Relaxed crystal structures

Fe2Si2O7 (Aea2), relaxed in r2SCAN+U:
{"group": "Aea2", "cell": {"a": 6.167, "b": 20.571, "c": 5.119}, "sites": [["Fe", "8b", 0.8973, 0.2113, 0.01], ["Si", "8b", 0.1073, 0.0702, -0.0226], ["O", "8b", 0.1924, 0.078, 0.275], ["O", "4a", 0, 0, 0.9338], ["O", "8b", 0.9333, 0.1272, 0.9244], ["O", "8b", 0.8764, 0.238, 0.3657]]}

Fe7SiO12 (Fdd2), relaxed in r2SCAN+U:
{"group": "Fdd2", "cell": {"a": 13.345, "b": 18.878, "c": 13.359}, "sites": [["Fe", "8a", 0, 0, 0], ["Fe", "8a", 0, 0, 0.2279], ["Fe", "8a", 0, 0, 0.4589], ["Fe", "8a", 0, 0, 0.7482], ["Fe", "16b", 0.0195, 0.25, 0.9802], ["Fe", "16b", 0.1044, 0.124, 0.5845], ["Fe", "16b", 0.1079, 0.3746, 0.3719], ["Fe", "16b", 0.1205, 0.1246, 0.3515], ["Fe", "16b", 0.123, 0.1259, 0.8513], ["Si", "16b", 0.0005, 0.2498, 0.7276], ["O", "16b", 0.0069, 0.2003, 0.8269], ["O", "16b", 0.0089, 0.2993, 0.1282], ["O", "16b", 0.0151, 0.073, 0.1059], ["O", "16b", 0.0168, 0.4259, 0.8472], ["O", "16b", 0.0178, 0.0667, 0.8927], ["O", "16b", 0.0211, 0.4316, 0.0612], ["O", "16b", 0.084, 0.1811, 0.4585], ["O", "16b", 0.0866, 0.3163, 0.4962], ["O", "16b", 0.0978, 0.1997, 0.2358], ["O", "16b", 0.101, 0.2981, 0.7198], ["O", "16b", 0.1171, 0.0738, 0.7134], ["O", "16b", 0.1238, 0.4275, 0.2458]]}

Fe3O4 (I212121), relaxed in r2SCAN+U:
{"group": "I2_12_12_1", "cell": {"a": 5.957, "b": 12.079, "c": 8.415}, "sites": [["Fe", "4a", 0.5022, 0, 0.25], ["Fe", "4c", 0, 0.25, 0.7269], ["Fe", "4b", 0.25, 0.1255, 0], ["Fe", "4b", 0.25, 0.3721, 0], ["Fe", "8d", 0.0003, 0.1194, 0.3713], ["O", "4c", 0, 0.25, 0.9738], ["O", "4c", 0, 0.25, 0.4992], ["O", "8d", 0.987, 0.0086, 1.0045], ["O", "8d", 0.2366, 0.1271, 0.7521], ["O", "8d", 0.7593, 0.1299, 0.7579]]}
